Relaxed surfaces of Ga5GeAs3Te (P1)

Miller indices refer to the conventional cell with roughly a = 5.8 Å, b = 7.1 Å, c = 7.1 Å, alpha = 80.3°, beta = 65.8°, gamma = 65.9°. A slab's termination, or an adsorbate's site, needn't be the most stable one. Unless it was free, the lattice is the bulk crystal's, which may come from another functional.

A (03-1) slab (18 As, 30 Ga, 6 Ge and 6 Te atoms), relaxed in r2SCAN+rVV10 with the first 20 atoms held:
60
Lattice="5.7605 0 0 -0.0147 20.3626 0 0 0 24.7383" pbc="T T F"
Ga 5.651 8.129 11.202
As 4.386 6.03 11.322
Ge 4.346 10.151 11.317
Ga 0.163 11.979 11.336
Ga 0.183 16.404 11.322
As 4.361 2.009 11.364
Ga 0.059 4.017 11.381
Te 4.368 14.2 11.359
As 4.335 18.268 11.382
Ga 5.661 20.313 11.501
Ga 2.773 2.025 13.237
Ge 1.468 4.046 13.352
Ga 3.046 5.874 13.372
Te 1.491 8.095 13.395
Ga 3.067 10.3 13.357
As 1.458 12.164 13.417
As 1.469 16.267 13.4
Ga 2.927 18.275 13.417
As 1.494 20.288 13.358
Ga 2.784 14.209 13.537
Ge 4.029 2.013 6.841
As 4.236 14.201 7.05
Te 4.304 6.064 7.138
As 4.174 10.2 7.084
As 4.156 18.167 7.051
Ga 5.147 20.305 7.539
Ga 5.538 3.691 7.732
Ga 5.484 8.339 7.798
Ga 5.378 12.211 7.775
Ga 5.44 16.215 7.751
Ga 2.823 14.225 9.061
Ga 3.153 2.116 9.194
Ga 3.052 18.102 9.245
As 1.54 8.137 9.347
Ga 2.991 10.174 9.296
As 1.519 12.152 9.28
Ge 1.512 16.239 9.3
Te 1.469 20.315 9.308
As 1.525 3.996 9.379
Ga 2.835 6.055 9.401
Te 4.389 2.001 15.425
Ga 0.225 4.202 15.434
As 4.396 6.086 15.42
As 4.4 14.151 15.394
Ga 5.696 16.242 15.355
Ge 4.409 18.282 15.36
Ga 0.18 20.145 15.446
As 4.358 10.178 15.455
Ga 0.136 12.144 15.562
Ga 5.704 8.149 15.661
Ga 2.514 6.089 16.948
Ga 2.455 10.226 17.006
Ga 2.597 13.883 17.015
Ga 2.67 18.476 16.971
Ga 2.332 2.024 17.1
As 1.376 8.097 17.634
Te 1.394 16.246 17.642
As 1.284 4.114 17.675
As 1.258 20.313 17.683
Ge 1.158 12.125 17.861

A (03-1) slab (36 As, 60 Ga, 12 Ge and 12 Te atoms), relaxed in r2SCAN+rVV10 with the first 58 atoms held:
120
Lattice="11.5211 0 0 -0.0147 20.3626 0 0 0 26.4746" pbc="T T F"
Ga 5.651 8.129 11.202
Ga 11.411 8.129 11.202
As 4.386 6.03 11.322
As 10.146 6.03 11.322
Ge 4.346 10.151 11.317
Ge 10.106 10.151 11.317
Ga 0.163 11.979 11.336
Ga 5.923 11.979 11.336
Ga 0.183 16.404 11.322
Ga 5.944 16.404 11.322
As 4.361 2.009 11.364
As 10.122 2.009 11.364
Ga 0.059 4.017 11.381
Ga 5.819 4.017 11.381
Te 4.368 14.2 11.359
Te 10.128 14.2 11.359
As 4.335 18.268 11.382
As 10.096 18.268 11.382
Ga 5.661 20.313 11.501
Ga 11.421 20.313 11.501
Ga 2.773 2.025 13.237
Ga 8.534 2.025 13.237
Ge 1.468 4.046 13.352
Ge 7.229 4.046 13.352
Ga 3.046 5.874 13.372
Ga 8.807 5.874 13.372
Te 1.491 8.095 13.395
Te 7.251 8.095 13.395
Ga 3.067 10.3 13.357
Ga 8.827 10.3 13.357
As 1.458 12.164 13.417
As 7.219 12.164 13.417
As 1.469 16.267 13.4
As 7.23 16.267 13.4
Ga 2.927 18.275 13.417
Ga 8.688 18.275 13.417
As 1.494 20.288 13.358
As 7.254 20.288 13.358
Ga 2.784 14.209 13.537
Ga 8.544 14.209 13.537
Ga 5.642 16.283 15.273
Ga 11.402 16.283 15.273
Te 4.374 1.991 15.431
Te 10.134 1.991 15.431
Ga 0.189 4.195 15.393
Ga 5.95 4.195 15.393
As 4.353 10.162 15.436
As 10.113 10.162 15.436
As 4.377 14.184 15.393
As 10.138 14.184 15.393
Ge 4.337 18.304 15.388
Ge 10.097 18.304 15.388
Ga 0.154 20.132 15.408
Ga 5.915 20.132 15.408
As 4.341 6.059 15.453
As 10.102 6.059 15.453
Ga 0.05 12.17 15.453
Ga 5.811 12.17 15.453
Ge 9.769 2.034 6.89
Te 4.256 6.115 7.105
As 9.933 10.18 7.108
As 4.161 10.264 7.101
As 9.993 14.199 7.06
As 4.228 14.294 7.06
As 9.89 18.171 7.062
As 4.177 18.402 7.111
Te 10.075 6.038 7.192
Ge 5.088 0.396 7.521
Ga 5.266 3.359 7.602
Ga 10.859 20.315 7.579
Ga 5.391 16.373 7.741
Ga 11.31 3.664 7.81
Ga 5.428 8.35 7.781
Ga 11.236 8.314 7.837
Ga 11.12 12.2 7.791
Ga 5.353 12.285 7.784
Ga 11.179 16.225 7.77
Ga 8.557 14.242 9.049
Ga 3.391 1.943 9.086
Ga 2.805 14.236 9.052
Ga 8.838 2.178 9.227
Ga 3.03 18.133 9.24
Ga 8.776 18.121 9.244
As 7.156 3.982 9.305
As 7.27 8.125 9.333
Ga 2.976 10.165 9.297
Ga 8.722 10.158 9.301
As 1.514 12.151 9.287
As 7.27 12.162 9.281
Ge 1.508 16.251 9.302
Ge 7.241 16.259 9.286
Te 1.451 20.316 9.315
Te 7.166 20.36 9.308
As 1.626 3.88 9.377
Ga 2.85 6.003 9.355
Ga 8.524 5.996 9.409
As 1.547 8.105 9.372
Ga 11.437 8.126 15.548
Ga 5.717 8.112 15.667
Ga 2.507 6.031 16.962
Ga 8.191 10.244 16.974
Ga 2.452 10.376 16.985
Ga 2.557 13.912 16.995
Ga 8.302 13.899 16.983
Ga 2.616 18.459 17.009
Ga 8.366 18.468 16.999
Ga 2.314 1.956 17.109
Ga 8.069 2.01 17.102
Ga 8.299 6.07 17.109
As 1.349 8.055 17.578
Te 1.324 16.238 17.622
Te 7.088 16.242 17.612
As 1.263 4.104 17.675
As 7.005 4.089 17.672
As 7.135 8.117 17.665
As 1.183 20.291 17.694
As 6.963 20.316 17.674
Ge 6.852 12.128 17.767
Ge 1.044 12.178 17.81
Ga 10.918 6.367 18.343

A (2-10) slab (18 As, 30 Ga, 6 Ge and 6 Te atoms), relaxed in r2SCAN+rVV10 with the first 20 atoms held:
60
Lattice="7.0514 0 0 -2.3141 16.6299 0 0 0 24.7784" pbc="T T F"
Ga 2.307 3.344 11.203
Ge 0.057 2.498 11.349
Ga 4.788 6.437 11.349
As 2.43 5.791 11.382
Te 4.815 9.13 11.377
Ga 0.316 10.045 11.353
As 0.137 12.493 11.354
Ga 2.483 13.272 11.39
As 2.477 15.746 11.365
Ga -0.006 0.093 11.539
Ga -1.198 13.321 13.239
Te 3.624 2.477 13.413
Ga 6.177 3.392 13.39
As 5.998 5.84 13.391
Ga 1.292 6.619 13.426
As 1.287 9.093 13.401
Ge 3.603 12.475 13.386
As -1.075 15.768 13.418
Ga 1.284 16.414 13.385
Ga 3.541 10.07 13.576
Ge 2.129 15.903 6.873
As 4.718 9.284 7.037
As -0.077 2.622 7.064
Te 2.398 5.829 7.134
As -0.029 12.526 7.117
Ga 6.567 0.244 7.546
Ga 2.115 13.586 7.72
Ga 2.095 3.262 7.8
Ga 4.671 7.038 7.831
Ga -0.194 10.202 7.773
Ga 3.522 10.038 9.075
Ga 1.556 16.576 9.209
Ga 6.03 3.255 9.285
As 6.025 5.743 9.345
Ge 1.296 9.138 9.319
As 3.621 12.474 9.311
Ga -1.049 13.086 9.26
Te -1.055 15.796 9.339
As 3.693 2.439 9.369
Ga 1.237 6.738 9.449
Ga 4.712 6.66 15.337
As 0.148 2.386 15.404
Ge 2.479 5.75 15.38
As 2.5 15.801 15.431
As 4.823 9.109 15.461
Ga 0.136 9.817 15.462
Te 0.087 12.494 15.471
Ga 2.667 13.335 15.458
Ga -2.152 16.504 15.574
Ga 2.386 3.361 15.726
Ga 5.611 3.304 16.93
Ga 3.205 0.117 17.022
Ga 1.207 6.987 16.957
Ga 3.305 10.239 17.005
Ga -1.568 13.746 17.251
Te 5.92 5.857 17.641
As 3.522 2.47 17.706
As 1.144 9.285 17.656
As 3.413 12.548 17.694
Ge -1.298 16.074 17.896

A (111) slab (9 As, 15 Ga, 3 Ge and 3 Te atoms), relaxed in r2SCAN+rVV10 with the first 10 atoms held:
30
Lattice="7.0489 0 0 1.1842 6.9541 0 0 0 28.026" pbc="T T F"
Te 3.58 6.484 12.001
Ga 1.016 5.652 12.29
As 1.211 3.302 12.949
Ga 5.93 2.49 13.218
Ge 5.899 0.173 13.928
Ga 4.862 6.297 14.384
As 4.774 3.894 14.896
Ga 2.496 3.027 15.011
As 2.403 0.761 15.93
Ga 0.034 0.128 16.025
Te 4.887 1.412 6.982
As 3.734 5.171 7.891
Ga 2.673 0.624 7.963
Ga 1.617 4.503 8.801
Ge 1.154 2.153 9.031
Ga 5.934 1.347 9.345
Ga 4.851 4.951 10.048
As 7.112 5.919 10.049
Ga 2.394 2.112 11.144
As 4.771 2.719 11.058
Te 1.252 4.501 16.911
Ga 5.748 3.672 17.122
As 5.881 1.329 17.863
Ga 3.492 0.611 18.143
Ge 4.573 5.141 18.69
Ga 2.431 4.158 19.349
Ga 0.411 0.819 19.629
As 2.532 1.837 20.077
Ga 6.369 5.298 20.193
As 1.428 5.757 21.029

A (001) slab (12 As, 20 Ga, 4 Ge and 4 Te atoms), relaxed in r2SCAN+rVV10 with the first 14 atoms held:
40
Lattice="7.0542 0 0 2.3594 10.5212 0 0 0 27.1299" pbc="T T F"
Ga 1.312 3.526 11.463
Ga 6.019 8.786 11.463
As 3.596 3.136 12.254
As 8.302 8.397 12.254
Ga 6.922 0.052 12.835
Ga 4.575 5.312 12.835
Te 7.116 4.694 13.565
Te 4.769 9.954 13.565
Ga 3.651 1.722 14.249
Ga 8.358 6.983 14.249
As 5.901 0.981 14.863
As 3.554 6.242 14.863
Ga 7.085 2.977 15.663
Ga 4.738 8.237 15.663
Te 6.014 7.237 6.892
As 4.95 3.464 8.163
As 2.535 8.715 8.177
Ga 7.218 9.029 8.263
Ga 2.929 4.427 8.626
Ga 5.808 5.705 8.978
Ga 1.103 0.014 9.42
As 3.561 0.012 9.68
As 8.191 5.351 9.8
Ga 4.775 2.117 10.305
Ga 2.499 7.435 10.327
Ge 7.069 1.564 10.907
Ge 4.775 6.772 10.923
As 2.42 2.61 16.168
As 7.114 7.834 16.165
Ga 8.242 9.927 16.802
Ga 3.542 4.742 16.86
Ge 5.963 4.394 17.313
Ge 3.48 9.384 17.467
Ga 2.707 0.668 17.665
Ga 7.314 6.286 18.14
Ga 5.462 2.413 18.457
As 4.736 0.236 18.91
As 2.439 5.51 18.901
Ga 3.834 7.468 18.92
Te 6.058 7.327 20.168
